Relaxed structures: amorphous Co90Ta10

A learned potential made each cell by melting and quenching, and DFT then relaxed it at 0 K.

A cell of the glass, with its volume free (Co90Ta10), relaxed in r2SCAN:
100
Lattice="10.5126 0 0 0 10.5126 0 0 0 10.5126" pbc="T T T"
Ta 0.804 1.09 0.051
Co 3.023 4.994 0.1
Co 7.115 2.504 0.179
Co 2.281 9.343 0.219
Co 8.94 4.513 0.416
Co 7.892 8.838 0.441
Co 4.786 3.289 0.508
Co 3.855 7.57 0.609
Co 8.651 0.86 0.809
Co 3.784 1.057 0.752
Co 0.797 5.461 0.847
Co 6.229 0.363 0.994
Co 7.383 6.435 1.223
Co 5.048 5.793 1.271
Ta 2.322 3.18 1.608
Co 9.641 6.813 1.662
Co 10.299 3.122 1.767
Co 6.702 4.185 1.786
Ta 10.003 9.41 1.786
Co 6.001 8.323 1.853
Co 3.943 9.598 1.977
Co 1.861 0.291 2.08
Ta 1.682 7.738 2.139
Co 8.112 2.535 2.445
Co 5.844 1.991 2.521
Co 2.929 5.604 2.506
Co 7.649 10.162 2.683
Co 8.697 4.954 2.759
Co 4.663 3.944 2.895
Co 9.757 1.079 2.997
Co 8.065 7.806 3.139
Co 3.591 1.325 3.209
Co 4.219 7.524 3.239
Co 6.327 6.104 3.303
Co 5.526 10.327 3.487
Co 1.156 2.09 3.573
Ta 0.636 5.101 3.632
Co 0.887 9.919 3.856
Co 10.253 7.66 3.979
Co 2.852 3.565 4.213
Co 6.797 3.918 4.205
Co 3.155 9.466 4.253
Co 9.413 3.249 4.458
Co 6.157 8.191 4.533
Co 9.021 9.747 4.494
Co 4.274 5.56 4.617
Co 2.128 7.302 4.582
Ta 7.569 1.399 4.767
Co 4.947 2.245 4.865
Co 8.663 5.743 4.863
Co 10.375 1.082 5.324
Co 2.453 1.124 5.372
Co 4.802 0.048 5.598
Co 1.017 3.142 5.738
Co 6.405 6.061 5.665
Co 2.091 5.316 5.759
Co 8.455 7.991 5.824
Co 4.108 7.915 5.858
Co 0.143 6.699 6.055
Ta 0.75 9.21 6.107
Co 6.9 9.695 6.098
Co 7.82 4.042 6.319
Co 5.558 3.819 6.398
Co 3.271 3.365 6.468
Co 10.176 4.628 6.704
Co 9.289 2.437 6.915
Co 3.028 9.764 6.896
Co 6.444 1.436 6.99
Co 4.179 5.804 6.977
Ta 8.936 0.025 7.246
Co 8.471 6.274 7.283
Co 2.074 7.29 7.292
Co 5.966 7.646 7.324
Co 4.094 1.521 7.358
Ta 1.221 1.382 7.695
Co 5.391 9.945 7.909
Co 6.473 5.416 7.974
Co 9.916 8.023 7.977
Ta 2.071 4.708 8.185
Co 6.978 2.989 8.452
Co 7.632 8.698 8.493
Co 4.657 3.783 8.619
Co 8.827 4.294 8.635
Co 3.819 8.226 8.597
Co 1.264 9.36 8.637
Co 0.024 5.883 8.945
Co 3.199 0.184 9.073
Co 9.196 1.983 9.242
Co 4.455 6.041 9.231
Co 7.318 0.369 9.334
Co 5.249 1.472 9.425
Co 2.864 2.558 9.483
Co 8.384 6.683 9.643
Co 9.661 9.965 9.61
Co 2.036 7.039 9.709
Co 0.53 3.575 9.898
Co 6.11 7.419 9.918
Co 6.566 4.846 10.109
Co 5.011 9.505 10.239
Co 0.01 7.866 10.308

A cell of the glass, with its volume free (Co90Ta10), relaxed in r2SCAN:
100
Lattice="10.5012 0 0 0 10.5012 0 0 0 10.5012" pbc="T T T"
Co 3.063 1.149 0.003
Co 8.242 3.627 0.272
Ta 0.233 4.518 0.267
Ta 9.88 8.102 0.255
Co 4.398 9.311 0.435
Co 5.562 2.982 0.526
Co 2.97 3.542 0.474
Co 7.342 7.599 0.473
Co 0.696 0.333 0.566
Co 6.608 5.328 0.616
Co 8.935 0.048 0.979
Co 4.993 7.154 1.007
Co 2.875 5.785 1.101
Co 7.088 1.507 1.537
Co 1.203 2.383 1.505
Co 4.926 0.687 1.569
Co 8.888 5.724 1.741
Co 6.742 9.432 1.833
Co 2.638 7.917 1.878
Co 0.625 6.529 2.006
Co 4.772 4.601 2.142
Co 3.462 2.314 2.347
Ta 9.294 2.561 2.267
Ta 2.566 10.404 2.338
Co 7.104 3.923 2.37
Co 8.87 8.447 2.505
Co 10.466 0.2 2.816
Ta 6.755 6.679 2.829
Co 2.446 4.417 2.917
Co 4.762 8.869 2.923
Co 0.134 4.488 3.234
Co 4.01 6.482 3.241
Co 0.774 8.518 3.229
Co 8.218 0.241 3.282
Co 5.48 2.582 3.291
Co 5.901 0.384 3.623
Ta 1.299 2.208 3.928
Co 8.461 4.76 4.02
Co 9.727 6.832 3.974
Co 1.74 6.376 4.188
Co 7.029 8.799 4.24
Co 7.576 2.416 4.388
Co 5.879 4.786 4.446
Co 3.057 8.577 4.462
Co 3.501 0.747 4.613
Co 1.245 10.271 4.719
Co 3.642 3.134 4.759
Co 5.313 7.363 4.888
Co 9.382 9.157 4.873
Co 9.624 1.068 5.134
Co 1.514 4.32 5.312
Co 7.77 6.76 5.262
Co 3.709 5.487 5.415
Co 7.383 0.171 5.512
Co 5.573 1.657 5.61
Co 9.797 3.304 5.55
Co 5.03 9.705 5.559
Co 1.048 8.024 5.661
Co 10.079 5.67 5.993
Co 7.655 4.318 6.14
Co 1.563 1.758 6.43
Co 5.259 3.639 6.57
Co 5.957 5.96 6.623
Co 2.62 9.969 6.555
Co 6.759 8.385 6.802
Co 0.187 10.122 6.777
Co 7.726 2.138 6.869
Co 9.472 7.915 6.868
Co 2.938 3.664 7.04
Co 1.897 6.087 6.955
Ta 3.982 7.78 6.992
Co 3.857 1.394 7.281
Co 8.42 10.133 7.44
Co 0.653 4.011 7.524
Co 6.074 0.285 7.583
Co 9.996 1.725 7.643
Co 8.117 6.112 7.56
Co 4.192 5.397 7.932
Ta 1.287 8.328 8.233
Co 9.024 3.914 8.311
Co 10.403 6.139 8.524
Co 1.492 0.464 8.639
Ta 6.539 4.106 8.736
Co 3.63 9.89 8.681
Co 8.179 8.131 8.798
Co 5.633 8.81 8.916
Co 4.166 3.024 8.976
Co 6.117 6.617 8.98
Co 1.751 2.678 9.093
Co 2.246 5.054 9.146
Co 9.839 10.146 9.225
Ta 7.886 1.636 9.372
Co 3.617 7.346 9.509
Co 5.31 0.967 9.69
Co 8.513 5.844 9.843
Co 10.18 2.116 10.032
Co 7.215 9.897 10.093
Co 4.529 5.14 10.191
Co 1.408 6.915 10.297
Co 2.095 9.23 10.426

A cell of the glass, with its volume free (Co90Ta10), relaxed in r2SCAN:
100
Lattice="10.512 0 0 0 10.512 0 0 0 10.512" pbc="T T T"
Co 9.675 3.063 0.016
Co 6.685 8.73 0.052
Ta 3.802 5.271 0.345
Ta 4.226 9.831 0.314
Co 2.607 7.84 0.449
Co 3.005 1.569 0.531
Co 7.109 3.222 0.941
Co 6.769 0.72 1.044
Co 0.8 1.751 1.116
Co 4.744 3.03 1.157
Co 8.401 5.188 1.216
Co 1.261 6.06 1.194
Co 5.057 7.349 1.216
Co 9.886 7.932 1.231
Co 8.923 1.548 1.912
Co 2.228 3.869 1.856
Co 10.414 3.895 2.048
Co 7.559 7.291 1.981
Co 8.291 9.595 1.984
Co 6.179 5.159 2.179
Co 0.041 10.096 2.192
Co 2.259 10.471 2.207
Co 6.026 9.188 2.309
Co 4.716 0.657 2.431
Co 3.244 6.584 2.453
Co 1.325 8.001 2.627
Co 9.775 6.094 2.8
Co 3.752 8.869 2.751
Co 2.997 2.094 2.975
Co 5.908 2.571 3.098
Ta 8.189 3.603 3.374
Ta 4.099 4.459 3.37
Co 7.153 0.655 3.527
Co 1.357 5.54 3.56
Co 5.392 7.071 3.57
Ta 0.539 1.919 3.728
Co 9.644 8.223 3.72
Co 7.74 6.178 4.091
Co 9.252 -0.001 4.189
Co 7.388 8.621 4.164
Co 1.154 9.749 4.304
Co 3.154 0.378 4.509
Co 5.332 9.851 4.487
Co 10.201 4.266 4.588
Co 6.175 4.491 4.692
Co 2.128 3.644 4.892
Co 3.184 6.145 4.853
Co 3.514 8.373 4.918
Co 4.38 2.468 5.007
Co 1.337 7.614 5.093
Co 8.944 2.004 5.348
Co 6.632 2.082 5.429
Co 9.917 6.449 5.368
Ta 5.646 6.698 6.044
Co 9.902 9.071 6.003
Co 0.451 0.65 6.093
Co 4.018 4.502 6.142
Co 8.319 4.834 6.079
Co 8.054 7.452 6.212
Co 1.26 5.425 6.337
Ta 7.208 10.021 6.339
Co 4.599 0.555 6.436
Co 2.46 1.783 6.406
Co 0.263 2.985 6.468
Co 2.344 9.677 6.515
Co 6.244 3.959 6.94
Co 4.634 8.782 6.854
Co 3.048 6.973 7.019
Co 0.81 7.664 7.388
Co 9.134 0.816 7.602
Co 4.461 2.557 7.579
Co 8.483 3.046 7.624
Co 6.589 1.609 7.749
Co 2.265 3.838 7.692
Co 9.42 6.398 7.88
Co 6.962 5.859 8.067
Co 6.809 8.182 8.053
Co 9.109 8.8 8.207
Co 0.645 9.962 8.185
Co 10.469 4.375 8.294
Co 4.43 5.127 8.296
Co 3.124 0.636 8.562
Co 5.254 10.067 8.558
Co 2.657 8.744 8.71
Ta 0.902 1.873 8.871
Co 1.922 6.071 8.998
Ta 4.732 7.423 9.104
Co 7.439 10.266 9.074
Co 5.973 3.719 9.351
Co 8.241 4.543 9.417
Co 3.507 3.149 9.528
Co 7.905 1.951 9.674
Co 0.435 7.933 9.704
Co 5.33 1.501 9.868
Co 8.396 7.223 9.922
Co 1.393 3.991 10.229
Co 10.15 5.645 10.245
Ta 9.549 10.448 10.326
Co 1.578 10.094 10.435
Co 6.457 5.906 10.45

A cell of the glass, with its volume free (Co90Ta10), relaxed in r2SCAN:
100
Lattice="10.5028 0 0 0 10.5028 0 0 0 10.5028" pbc="T T T"
Co 9.269 9.396 0.029
Co 1.328 10.2 0.123
Co 0.71 3.574 0.308
Co 4.086 5.547 0.265
Ta 5.247 7.83 0.28
Co 1.707 5.939 0.377
Co 2.516 1.808 0.708
Co 8.059 7.234 0.771
Co 6.994 9.624 1.11
Co 4.75 3.307 1.209
Co 2.528 8.066 1.235
Co 8.63 4.994 1.252
Co 6.194 5.572 1.268
Co 6.774 1.608 1.399
Co 9.069 2.747 1.449
Co 4.66 0.834 1.587
Co 8.953 0.453 1.82
Co 2.676 4.354 1.795
Co 10.328 7.072 1.767
Co 0.611 1.367 1.994
Co 2.551 10.366 2.128
Co 4.537 9.141 2.19
Co 0.433 9.346 2.163
Co 0.27 4.545 2.304
Co 6.784 3.737 2.45
Co 4.193 6.622 2.491
Co 6.458 7.654 2.537
Co 8.654 8.715 2.542
Co 1.786 6.435 2.891
Ta 2.775 2.203 3.225
Co 8.378 6.437 3.156
Co 4.552 4.366 3.383
Co 7.908 1.887 3.499
Co 5.452 2.096 3.519
Ta 6.634 10.229 3.551
Co 8.518 4.235 3.784
Ta 10.31 2.566 4.016
Ta 2.575 8.593 3.983
Co 6.185 5.875 4.109
Co 9.408 10.397 4.087
Co 4.06 0.213 4.162
Co 1.263 0.303 4.202
Co 2.053 4.559 4.195
Co 10.298 5.711 4.234
Co 10.35 8.135 4.156
Co 5.091 8.274 4.296
Co 3.803 6.199 4.786
Co 7.661 8.003 4.797
Co 6.648 3.402 5.086
Co 3.989 3.032 5.265
Co 1.573 6.736 5.447
Co 1.606 2.75 5.61
Co 7.935 5.566 5.742
Ta 7.839 1.183 5.929
Co 5.231 1.182 5.976
Co 10.387 1.009 6.134
Co 9.077 3.417 6.147
Co 1.044 9.076 6.14
Co 5.644 7.149 6.161
Co 9.771 7.11 6.212
Co 4.025 9.215 6.181
Co 6.387 9.528 6.177
Ta 2.522 0.682 6.347
Co 0.341 4.855 6.267
Co 9.019 9.325 6.252
Co 2.62 4.725 6.504
Ta 5.201 4.741 6.642
Co 3.398 7.173 6.997
Co 7.528 7.413 7.346
Co 3.681 2.779 7.675
Co 7.412 3.987 7.761
Co 1.117 7.12 7.808
Ta 0.786 2.694 7.93
Co 9.255 5.481 7.861
Co 4.459 0.351 8.029
Co 6.291 1.942 8.099
Co 8.872 1.912 8.1
Co 7.631 10.11 8.117
Co 5.151 8.675 8.236
Co 2.444 9.275 8.214
Ta 0.027 10.257 8.272
Co 3.267 5.413 8.563
Co 5.483 6.414 8.613
Co 9.434 7.925 8.559
Co 0.991 4.965 8.748
Co 2.384 1.125 8.982
Co 5.289 4.104 9.224
Co 7.504 5.716 9.516
Co 3.091 7.492 9.474
Co 7.264 8.299 9.464
Co 9.246 3.708 9.553
Co 5.944 10.467 9.832
Co 4.613 1.873 9.857
Co 2.868 3.612 9.866
Co 0.782 8.058 10.05
Co 8.075 1.009 10.07
Co 9.959 6.045 10.126
Co 10.387 1.467 10.16
Co 3.654 9.905 10.31
Co 7.096 3.377 10.409
